Relaxed surfaces of TiMnV4O14 (R-3)

Miller indices refer to the conventional cell with roughly a = 11.8 Å, c = 28.9 Å. A slab's termination, or an adsorbate's site, needn't be the most stable one. Unless it was free, the lattice is the bulk crystal's, which may come from another functional.

A (01-12) slab (4 Mn, 56 O, 4 Ti and 16 V atoms), relaxed in r2SCAN+U with the first 36 atoms held:
80
Lattice="11.7986 0 0 0 11.8003 0 0 0 24.4552" pbc="T T F"
O 10.828 4.239 9.139
O 8.462 2.837 9.267
O 8.469 8.956 9.276
O 1.763 0.654 9.425
O 7.652 6.233 9.509
O 5.67 10.079 9.603
O 10.946 1.564 9.707
O 10.319 6.886 9.709
V 3.093 1.615 9.814
O 5.271 7.358 9.927
V 4.517 8.875 9.878
O 4.493 0.668 9.995
V 10.075 2.985 9.968
V 8.753 7.403 10.049
O 7.131 0.36 10.303
O 5.604 4.776 10.398
O 11.6 10.89 10.632
O 0.752 5.608 10.67
O 2.758 2.452 11.234
O 3.753 9.159 11.351
O 9.977 3.339 11.627
O 8.585 7.623 11.715
V 7.599 0 11.893
O 7.393 3.444 12.04
V 6.021 4.428 12.003
O 8.309 10.262 11.969
V 1.17 5.9 12.267
V 11.691 10.431 12.252
O 1.945 7.385 12.356
O 8.669 1.178 12.479
O 10.645 9.13 12.572
O 1.482 10.013 12.606
O 4.739 3.627 12.745
O 2.237 4.708 12.769
O 6.174 0 12.901
O 6.393 5.894 12.901
O 3.22 4.168 6.199
O 1.93 8.651 6.278
O 8.004 2.719 6.563
O 8.924 9.487 6.622
V 3.054 4.419 7.741
V 1.673 8.873 7.812
O 7.176 11.126 7.816
V 7.264 2.941 7.934
O 6.545 4.557 7.872
O 1.413 4.984 8.044
V 8.678 10.22 7.991
O 0.836 10.395 8.03
O 6.081 1.655 8.195
O 4.23 5.626 8.263
O 10.067 11.25 8.341
O 0.722 7.543 8.441
O 3.307 2.837 8.597
O 3.291 8.926 8.659
Mn 6.016 0.047 8.992
Mn 5.872 5.784 8.994
Ti 0.119 5.88 9.006
Ti 11.733 11.672 9.03
Ti 2.897 2.871 12.985
Mn 8.952 3 13.015
Mn 8.811 8.741 13.036
Ti 3.087 8.913 12.993
O 11.315 0.013 13.223
O 11.523 5.888 13.234
O 1.219 2.378 13.618
O 7.109 8.639 13.639
O 3.744 1.414 13.743
O 8.956 4.663 13.713
O 4.318 7.746 13.732
O 3.788 10.366 13.892
V 4.757 0.019 14.046
V 6.003 7.295 13.976
V 11.63 1.491 14.228
O 10.144 2.43 14.23
V 10.056 5.922 14.275
O 9.383 7.563 14.262
O 5.314 0.114 15.512
O 6.188 6.822 15.464
O 0.104 1.047 15.711
O 10.495 5.63 15.756

A (01-12) slab with H2O added as an adsorbate (2 H, 4 Mn, 57 O, 4 Ti and 16 V atoms), relaxed in r2SCAN+U with the first 22 atoms held:
83
Lattice="11.7986 0 0 0 11.8003 0 0 0 24.4552" pbc="T T F"
O 3.22 4.168 6.199
O 1.93 8.651 6.278
O 8.004 2.719 6.563
O 8.924 9.487 6.622
V 3.054 4.419 7.741
V 1.673 8.873 7.812
O 7.176 11.126 7.816
V 7.264 2.941 7.934
O 6.545 4.557 7.872
O 1.413 4.984 8.044
V 8.678 10.22 7.991
O 0.836 10.395 8.03
O 6.081 1.655 8.195
O 4.23 5.626 8.263
O 10.067 11.25 8.341
O 0.722 7.543 8.441
O 3.307 2.837 8.597
O 3.291 8.926 8.659
Mn 6.016 0.047 8.992
Mn 5.872 5.784 8.994
Ti 0.119 5.88 9.006
Ti 11.733 11.672 9.03
O 1.621 0.82 9.094
O 10.76 4.337 9.055
O 8.455 2.826 9.269
O 8.488 8.97 9.281
O 7.625 6.282 9.425
O 10.973 1.639 9.508
O 5.68 10.067 9.522
O 4.282 0.416 9.621
O 10.265 6.882 9.573
V 3.018 1.533 9.65
O 5.32 7.407 9.811
V 4.539 8.889 9.835
V 10.074 3.012 9.861
V 8.744 7.413 9.986
O 5.471 4.702 10.339
O 7.057 0.409 10.396
O 0.839 5.731 10.692
O 11.729 10.87 10.678
O 2.786 2.096 11.275
O 3.884 9.221 11.423
O 10.016 3.246 11.569
O 8.555 7.56 11.712
V 5.891 4.466 12.003
V 7.414 0.121 12.077
O 7.333 3.603 12.057
O 8.129 10.414 12.305
V 1.279 5.95 12.362
V 11.635 10.425 12.362
O 2.109 7.38 12.527
O 8.488 1.302 12.611
O 10.454 9.251 12.587
O 4.677 3.581 12.717
O 6.045 5.979 12.831
Ti 2.822 2.821 12.943
O 2.279 4.679 12.879
O 1.325 9.843 12.886
O 5.947 0.236 12.984
Mn 8.88 3.122 13.006
Mn 8.686 8.734 13.033
Ti 3.111 9.032 13.04
O 11.225 0.025 13.275
O 1.099 2.381 13.44
O 9.091 4.903 13.387
O 11.67 6.06 13.35
O 6.999 8.549 13.648
O 3.669 10.561 13.909
O 4.233 7.926 14.022
O 3.614 1.62 14.093
V 5.862 7.29 14.06
V 4.618 0.189 14.221
V 11.557 1.564 14.189
O 10.142 2.592 14.22
V 10.089 6.032 14.23
O 9.352 7.643 14.285
O 7.673 2.993 14.668
H 7.281 3.85 14.898
H 8.334 2.812 15.359
O 6.189 6.646 15.467
O 5.251 0.118 15.66
O 0.122 1.211 15.681
O 10.329 5.561 15.716

A (01-12) slab with H2O added as an adsorbate (2 H, 4 Mn, 57 O, 4 Ti and 16 V atoms), relaxed in r2SCAN+U with the first 22 atoms held:
83
Lattice="11.7986 0 0 0 11.8003 0 0 0 24.4552" pbc="T T F"
O 3.22 4.168 6.199
O 1.93 8.651 6.278
O 8.004 2.719 6.563
O 8.924 9.487 6.622
V 3.054 4.419 7.741
V 1.673 8.873 7.812
O 7.176 11.126 7.816
V 7.264 2.941 7.934
O 6.545 4.557 7.872
O 1.413 4.984 8.044
V 8.678 10.22 7.991
O 0.836 10.395 8.03
O 6.081 1.655 8.195
O 4.23 5.626 8.263
O 10.067 11.25 8.341
O 0.722 7.543 8.441
O 3.307 2.837 8.597
O 3.291 8.926 8.659
Mn 6.016 0.047 8.992
Mn 5.872 5.784 8.994
Ti 0.119 5.88 9.006
Ti 11.733 11.672 9.03
O 10.716 4.363 8.872
O 1.66 0.768 9.207
O 8.467 2.81 9.268
O 8.49 8.967 9.276
O 11.022 1.695 9.38
O 7.636 6.278 9.431
O 5.642 10.096 9.548
O 10.274 6.874 9.573
O 4.33 0.498 9.724
V 3.032 1.567 9.706
V 10.108 3.052 9.737
O 5.336 7.406 9.791
V 4.525 8.88 9.856
V 8.754 7.413 9.983
O 7.11 0.399 10.352
O 5.585 4.704 10.379
O 0.803 5.656 10.688
O 11.595 10.923 10.682
O 2.765 2.204 11.307
O 10.139 3.405 11.449
O 3.862 9.118 11.432
O 8.615 7.574 11.713
V 7.575 0.138 12.006
V 5.944 4.493 12.067
O 7.291 3.473 12.242
O 8.306 10.435 12.216
O 8.705 1.323 12.417
V 1.244 5.948 12.353
V 11.653 10.458 12.36
O 2.119 7.344 12.469
O 10.567 9.211 12.682
O 1.398 9.931 12.709
Mn 9.038 3.143 12.836
O 4.624 3.763 12.765
O 6.219 6.013 12.828
O 6.181 0.265 13.012
Ti 2.856 2.845 12.997
O 2.169 4.665 12.952
Mn 8.753 8.759 13.023
Ti 3.115 9.005 13.122
O 11.624 6.161 13.326
O 11.283 0.018 13.356
O 9.083 4.857 13.419
O 1.202 2.309 13.641
O 7.049 8.675 13.595
O 3.817 10.569 13.785
O 3.788 1.613 14.008
V 5.987 7.348 14.031
O 4.331 7.888 13.982
O 10.168 2.611 14.126
V 4.772 0.178 14.163
V 10.068 6.038 14.231
V 11.566 1.558 14.274
O 9.32 7.64 14.307
H 1.058 8.41 14.958
O 1.998 8.625 15.003
O 6.322 6.796 15.47
H 2.421 7.941 15.536
O 5.317 0.07 15.636
O 10.406 5.606 15.709
O 11.755 1.228 15.802

A (01-12) slab with NH3 added as an adsorbate (3 H, 4 Mn, 1 N, 56 O, 4 Ti and 16 V atoms), relaxed in r2SCAN+U with the first 22 atoms held:
84
Lattice="11.7986 0 0 0 11.8003 0 0 0 24.4552" pbc="T T F"
O 3.22 4.168 6.199
O 1.93 8.651 6.278
O 8.004 2.719 6.563
O 8.924 9.487 6.622
V 3.054 4.419 7.741
V 1.673 8.873 7.812
O 7.176 11.126 7.816
V 7.264 2.941 7.934
O 6.545 4.557 7.872
O 1.413 4.984 8.044
V 8.678 10.22 7.991
O 0.836 10.395 8.03
O 6.081 1.655 8.195
O 4.23 5.626 8.263
O 10.067 11.25 8.341
O 0.722 7.543 8.441
O 3.307 2.837 8.597
O 3.291 8.926 8.659
Mn 6.016 0.047 8.992
Mn 5.872 5.784 8.994
Ti 0.119 5.88 9.006
Ti 11.733 11.672 9.03
O 10.746 4.328 8.945
O 1.645 0.789 9.126
O 8.468 2.812 9.27
O 8.53 8.98 9.276
O 11.005 1.664 9.437
O 7.608 6.312 9.435
O 5.675 10.082 9.547
O 10.284 6.836 9.621
O 4.305 0.465 9.688
V 3.017 1.551 9.677
V 10.097 3.028 9.787
O 5.305 7.402 9.808
V 4.539 8.886 9.832
V 8.759 7.421 10.021
O 7.087 0.468 10.342
O 5.572 4.701 10.377
O 0.891 5.682 10.667
O 11.685 10.928 10.717
O 2.719 2.15 11.292
O 3.86 9.173 11.416
O 10.09 3.328 11.51
O 8.611 7.642 11.706
V 7.484 0.103 11.986
V 5.898 4.454 12.063
O 8.177 10.382 12.114
O 7.234 3.413 12.234
V 1.218 5.929 12.355
V 11.646 10.44 12.393
O 8.607 1.242 12.527
O 2.043 7.363 12.578
O 4.565 3.698 12.713
O 10.515 9.238 12.665
Mn 8.961 3.089 12.876
O 6.127 5.952 12.87
O 1.353 9.882 12.879
O 6.054 0.172 12.959
Ti 2.801 2.819 12.973
O 2.14 4.643 12.959
Ti 3.108 8.987 13.034
Mn 8.702 8.833 13.14
O 11.519 6.036 13.194
O 8.974 4.79 13.448
O 11.189 11.772 13.41
O 1.124 2.287 13.591
O 6.939 8.608 13.556
O 3.725 10.529 13.868
O 3.713 1.586 14.014
V 5.886 7.319 14.048
O 4.223 7.881 14.005
V 4.691 0.142 14.161
O 10.088 2.551 14.177
V 10.015 5.976 14.195
V 11.519 1.543 14.283
O 9.265 7.559 14.31
H 9.551 10.847 14.545
N 8.862 10.115 14.728
H 7.967 10.539 14.959
O 6.254 6.809 15.494
H 9.168 9.553 15.517
O 5.34 0.058 15.599
O 10.41 5.533 15.655
O 11.752 1.214 15.808

A (01-12) slab with NH3 added as an adsorbate (3 H, 4 Mn, 1 N, 56 O, 4 Ti and 16 V atoms), relaxed in r2SCAN+U with the first 22 atoms held:
84
Lattice="11.7986 0 0 0 11.8003 0 0 0 24.4552" pbc="T T F"
O 3.22 4.168 6.199
O 1.93 8.651 6.278
O 8.004 2.719 6.563
O 8.924 9.487 6.622
V 3.054 4.419 7.741
V 1.673 8.873 7.812
O 7.176 11.126 7.816
V 7.264 2.941 7.934
O 6.545 4.557 7.872
O 1.413 4.984 8.044
V 8.678 10.22 7.991
O 0.836 10.395 8.03
O 6.081 1.655 8.195
O 4.23 5.626 8.263
O 10.067 11.25 8.341
O 0.722 7.543 8.441
O 3.307 2.837 8.597
O 3.291 8.926 8.659
Mn 6.016 0.047 8.992
Mn 5.872 5.784 8.994
Ti 0.119 5.88 9.006
Ti 11.733 11.672 9.03
O 10.735 4.342 8.903
O 1.655 0.773 9.198
O 8.465 2.815 9.271
O 8.477 8.964 9.274
O 11.007 1.679 9.44
O 7.628 6.273 9.451
O 10.262 6.865 9.504
O 5.635 10.102 9.558
O 4.329 0.505 9.728
V 3.028 1.569 9.703
V 10.1 3.048 9.77
O 5.336 7.404 9.791
V 4.52 8.879 9.863
V 8.76 7.409 9.969
O 7.118 0.39 10.351
O 5.577 4.686 10.367
O 0.801 5.701 10.697
O 11.586 10.891 10.665
O 2.749 2.216 11.301
O 3.847 9.099 11.43
O 10.114 3.433 11.478
O 8.7 7.562 11.704
V 7.604 0.114 11.996
V 5.949 4.481 12.053
O 7.288 3.454 12.229
O 8.374 10.427 12.188
O 8.712 1.315 12.419
V 1.219 5.946 12.374
V 11.682 10.465 12.351
O 2.056 7.362 12.567
O 10.628 9.202 12.733
O 1.444 9.996 12.677
O 4.622 3.776 12.775
O 6.259 6.005 12.786
Mn 9.025 3.13 12.864
O 2.171 4.669 12.933
O 6.216 0.202 13.016
Ti 2.866 2.848 12.989
Mn 8.802 8.752 13.011
Ti 3.122 8.988 13.158
O 11.306 0.047 13.32
O 11.584 6.072 13.338
O 9.026 4.821 13.502
O 7.079 8.671 13.537
O 1.222 2.328 13.673
O 4.37 7.86 13.95
O 3.841 10.539 13.854
O 3.807 1.58 13.953
V 6.03 7.34 13.99
O 10.169 2.593 14.145
V 4.801 0.161 14.161
V 11.581 1.558 14.274
V 10.041 6.011 14.267
O 9.324 7.628 14.309
H 1.063 8.27 14.902
N 1.959 8.719 15.063
O 6.384 6.795 15.428
H 1.781 9.606 15.522
O 5.336 0.117 15.642
H 2.489 8.138 15.706
O 11.773 1.17 15.791
O 10.386 5.618 15.755

A (01-12) slab with NH3 added as an adsorbate (3 H, 4 Mn, 1 N, 56 O, 4 Ti and 16 V atoms), relaxed in r2SCAN+U with the first 22 atoms held:
84
Lattice="11.7986 0 0 0 11.8003 0 0 0 24.4552" pbc="T T F"
O 3.22 4.168 6.199
O 1.93 8.651 6.278
O 8.004 2.719 6.563
O 8.924 9.487 6.622
V 3.054 4.419 7.741
V 1.673 8.873 7.812
O 7.176 11.126 7.816
V 7.264 2.941 7.934
O 6.545 4.557 7.872
O 1.413 4.984 8.044
V 8.678 10.22 7.991
O 0.836 10.395 8.03
O 6.081 1.655 8.195
O 4.23 5.626 8.263
O 10.067 11.25 8.341
O 0.722 7.543 8.441
O 3.307 2.837 8.597
O 3.291 8.926 8.659
Mn 6.016 0.047 8.992
Mn 5.872 5.784 8.994
Ti 0.119 5.88 9.006
Ti 11.733 11.672 9.03
O 10.747 4.333 9.006
O 1.634 0.778 9.21
O 8.457 2.82 9.274
O 8.46 8.97 9.281
O 10.977 1.66 9.437
O 7.617 6.277 9.434
O 10.246 6.871 9.422
O 5.653 10.08 9.522
V 3.023 1.582 9.71
O 4.347 0.514 9.762
V 10.084 3.017 9.816
O 5.322 7.405 9.81
V 4.533 8.884 9.835
V 8.761 7.405 9.942
O 7.107 0.358 10.372
O 5.531 4.691 10.368
O 0.801 5.782 10.7
O 11.638 10.897 10.699
O 2.733 2.379 11.193
O 3.857 9.184 11.42
O 10.076 3.296 11.545
O 8.735 7.496 11.681
V 7.533 0.006 12.022
V 5.924 4.386 12.035
O 7.282 3.388 12.13
O 8.33 10.33 12.167
V 1.176 5.949 12.393
V 11.687 10.441 12.386
O 8.585 1.216 12.555
O 1.902 7.428 12.703
O 10.61 9.181 12.704
O 4.648 3.62 12.802
O 6.253 5.882 12.814
O 1.448 9.979 12.794
Mn 8.955 3.041 12.909
O 2.229 4.736 12.853
Ti 2.815 2.84 13.002
Mn 8.794 8.672 13.003
Ti 3.121 8.928 13.041
O 6.109 11.759 12.996
O 1.024 2.408 13.333
O 11.524 5.853 13.325
O 3.53 1.171 13.436
O 11.265 11.795 13.373
O 8.928 4.732 13.542
O 7.065 8.546 13.522
O 4.299 7.715 13.828
V 5.971 7.245 13.968
V 4.633 0.012 14.065
O 3.797 10.281 14.109
V 11.57 1.585 14.188
O 10.093 2.528 14.207
V 9.996 5.905 14.276
O 9.333 7.545 14.289
N 3.046 3.209 15.197
O 6.258 6.724 15.431
O 5.044 0.476 15.524
H 3.891 2.764 15.546
H 3.08 4.189 15.458
O 0.258 1.381 15.682
H 2.265 2.781 15.691
O 10.324 5.519 15.767

A (01-12) slab with NH3 added as an adsorbate (3 H, 4 Mn, 1 N, 56 O, 4 Ti and 16 V atoms), relaxed in r2SCAN+U with the first 22 atoms held:
84
Lattice="11.7986 0 0 0 11.8003 0 0 0 24.4552" pbc="T T F"
O 3.22 4.168 6.199
O 1.93 8.651 6.278
O 8.004 2.719 6.563
O 8.924 9.487 6.622
V 3.054 4.419 7.741
V 1.673 8.873 7.812
O 7.176 11.126 7.816
V 7.264 2.941 7.934
O 6.545 4.557 7.872
O 1.413 4.984 8.044
V 8.678 10.22 7.991
O 0.836 10.395 8.03
O 6.081 1.655 8.195
O 4.23 5.626 8.263
O 10.067 11.25 8.341
O 0.722 7.543 8.441
O 3.307 2.837 8.597
O 3.291 8.926 8.659
Mn 6.016 0.047 8.992
Mn 5.872 5.784 8.994
Ti 0.119 5.88 9.006
Ti 11.733 11.672 9.03
O 10.749 4.328 8.953
O 1.649 0.787 9.11
O 8.468 2.811 9.266
O 8.521 8.978 9.276
O 11.006 1.662 9.438
O 7.608 6.306 9.436
O 10.28 6.837 9.598
O 5.67 10.087 9.558
O 4.307 0.472 9.697
V 3.013 1.551 9.676
V 10.096 3.024 9.787
O 5.31 7.406 9.803
V 4.537 8.886 9.834
V 8.759 7.419 10.013
O 7.1 0.47 10.331
O 5.564 4.699 10.372
O 0.875 5.697 10.674
O 11.683 10.923 10.71
O 2.69 2.141 11.288
O 3.85 9.158 11.417
O 10.08 3.315 11.51
O 8.627 7.63 11.698
V 7.486 0.09 11.975
V 5.895 4.434 12.055
O 8.182 10.372 12.088
O 7.231 3.395 12.211
V 1.204 5.922 12.365
V 11.65 10.443 12.391
O 8.597 1.228 12.546
O 2.018 7.361 12.607
O 4.561 3.676 12.707
O 10.52 9.241 12.676
O 6.042 0.133 12.931
Mn 8.952 3.076 12.877
O 2.136 4.633 12.939
O 6.131 5.924 12.872
O 1.36 9.891 12.866
Ti 2.802 2.8 12.972
Ti 3.103 8.97 13.039
Mn 8.701 8.827 13.125
O 11.51 6.013 13.218
O 8.954 4.778 13.446
O 11.196 11.787 13.396
O 6.933 8.596 13.518
O 1.135 2.29 13.628
O 3.723 10.5 13.893
O 3.715 1.552 13.992
V 5.893 7.306 14.035
O 4.229 7.858 13.992
V 4.697 0.114 14.15
O 10.091 2.557 14.175
V 9.994 5.965 14.198
V 11.516 1.543 14.29
O 9.252 7.552 14.301
H 9.479 10.88 14.5
N 8.832 10.119 14.702
H 7.916 10.497 14.933
O 6.275 6.815 15.484
H 9.172 9.582 15.494
O 5.366 0.049 15.581
O 10.369 5.527 15.664
O 11.723 1.195 15.814

A (01-12) slab with NH3 added as an adsorbate (3 H, 4 Mn, 1 N, 56 O, 4 Ti and 16 V atoms), relaxed in r2SCAN+U with the first 22 atoms held:
84
Lattice="11.7986 0 0 0 11.8003 0 0 0 24.4552" pbc="T T F"
O 3.22 4.168 6.199
O 1.93 8.651 6.278
O 8.004 2.719 6.563
O 8.924 9.487 6.622
V 3.054 4.419 7.741
V 1.673 8.873 7.812
O 7.176 11.126 7.816
V 7.264 2.941 7.934
O 6.545 4.557 7.872
O 1.413 4.984 8.044
V 8.678 10.22 7.991
O 0.836 10.395 8.03
O 6.081 1.655 8.195
O 4.23 5.626 8.263
O 10.067 11.25 8.341
O 0.722 7.543 8.441
O 3.307 2.837 8.597
O 3.291 8.926 8.659
Mn 6.016 0.047 8.992
Mn 5.872 5.784 8.994
Ti 0.119 5.88 9.006
Ti 11.733 11.672 9.03
O 10.755 4.352 9.058
O 1.649 0.79 9.156
O 8.457 2.82 9.263
O 8.473 8.964 9.276
O 11.002 1.644 9.46
O 7.616 6.271 9.471
O 5.676 10.067 9.513
O 10.26 6.89 9.562
O 4.308 0.445 9.674
V 3.032 1.548 9.676
V 10.083 3.005 9.849
O 5.31 7.406 9.816
V 4.537 8.892 9.837
V 8.745 7.416 9.995
O 5.431 4.675 10.318
O 7.093 0.394 10.375
O 0.848 5.74 10.694
O 11.704 10.863 10.677
O 2.796 2.162 11.288
O 3.901 9.243 11.433
O 10.021 3.203 11.542
O 8.605 7.588 11.724
O 7.363 3.63 11.994
V 5.912 4.48 11.969
V 7.41 0.101 12.06
O 8.12 10.4 12.317
V 1.301 5.963 12.356
V 11.662 10.47 12.372
O 2.085 7.422 12.529
O 8.436 1.294 12.651
O 6.088 6.03 12.718
O 10.477 9.314 12.665
O 4.748 3.6 12.78
O 2.357 4.728 12.849
O 5.906 0.216 12.92
O 1.364 9.896 12.866
Ti 2.857 2.863 12.956
Mn 8.856 3.124 13.023
Ti 3.127 9.025 13.043
Mn 8.72 8.735 13.065
O 11.291 0.105 13.247
O 9.097 4.902 13.38
O 11.703 6.009 13.357
O 1.15 2.468 13.509
O 7.039 8.537 13.696
V 5.89 7.26 14.02
O 4.26 7.894 13.989
O 3.687 10.519 13.99
O 3.647 1.599 14.061
V 4.63 0.165 14.204
V 11.584 1.623 14.202
O 10.149 2.605 14.204
V 10.111 6.008 14.231
O 9.398 7.627 14.296
H 6.706 2.58 14.406
N 7.592 3.025 14.63
H 7.411 3.962 14.985
H 8.062 2.491 15.356
O 6.199 6.53 15.392
O 5.357 0.184 15.607
O 0.107 1.238 15.695
O 10.341 5.524 15.714

A (01-12) slab (4 Mn, 56 O, 4 Ti and 16 V atoms), relaxed in r2SCAN+U with the first 22 atoms held:
80
Lattice="11.7986 0 0 0 11.8003 0 0 0 24.4552" pbc="T T F"
O 3.22 4.168 6.199
O 1.93 8.651 6.278
O 8.004 2.719 6.563
O 8.924 9.487 6.622
V 3.054 4.419 7.741
V 1.673 8.873 7.812
O 7.176 11.126 7.816
V 7.264 2.941 7.934
O 6.545 4.557 7.872
O 1.413 4.984 8.044
V 8.678 10.22 7.991
O 0.836 10.395 8.03
O 6.081 1.655 8.195
O 4.23 5.626 8.263
O 10.067 11.25 8.341
O 0.722 7.543 8.441
O 3.307 2.837 8.597
O 3.291 8.926 8.659
Mn 6.016 0.047 8.992
Mn 5.872 5.784 8.994
Ti 0.119 5.88 9.006
Ti 11.733 11.672 9.03
O 10.739 4.338 8.939
O 1.622 0.813 9.1
O 8.455 2.822 9.277
O 8.516 8.976 9.285
O 7.638 6.3 9.37
O 10.977 1.663 9.494
O 5.674 10.077 9.537
O 10.276 6.863 9.631
O 4.289 0.445 9.653
V 3.01 1.544 9.666
V 10.084 3.045 9.802
O 5.33 7.404 9.802
V 4.541 8.883 9.831
V 8.742 7.412 9.987
O 7.066 0.425 10.371
O 5.603 4.719 10.384
O 0.848 5.689 10.674
O 11.706 10.896 10.689
O 2.734 2.129 11.278
O 3.857 9.17 11.405
O 10.055 3.415 11.508
O 8.474 7.555 11.703
V 7.454 0.173 12.048
V 5.85 4.514 12.094
O 7.205 3.526 12.341
O 8.15 10.462 12.279
V 1.202 5.958 12.362
V 11.584 10.402 12.363
O 8.583 1.349 12.478
O 2.098 7.344 12.53
O 10.416 9.211 12.538
O 4.511 3.733 12.683
Mn 8.955 3.162 12.902
O 5.998 6.037 12.89
O 1.27 9.81 12.893
O 6.021 0.326 12.999
Ti 2.742 2.826 12.964
O 2.073 4.644 12.981
Mn 8.625 8.754 13.006
Ti 3.069 9.045 13.026
O 11.527 6.167 13.229
O 11.145 11.761 13.321
O 1.06 2.252 13.49
O 9.02 4.867 13.494
O 6.925 8.646 13.594
O 3.653 10.639 13.756
O 3.65 1.676 14.07
V 5.815 7.386 14.088
O 4.169 8.002 14.072
V 4.627 0.222 14.168
V 11.471 1.51 14.224
O 10.081 2.587 14.173
V 10.024 6.083 14.228
O 9.241 7.674 14.286
O 6.177 6.839 15.518
O 5.189 0.065 15.627
O 11.764 1.183 15.733
O 10.414 5.687 15.698
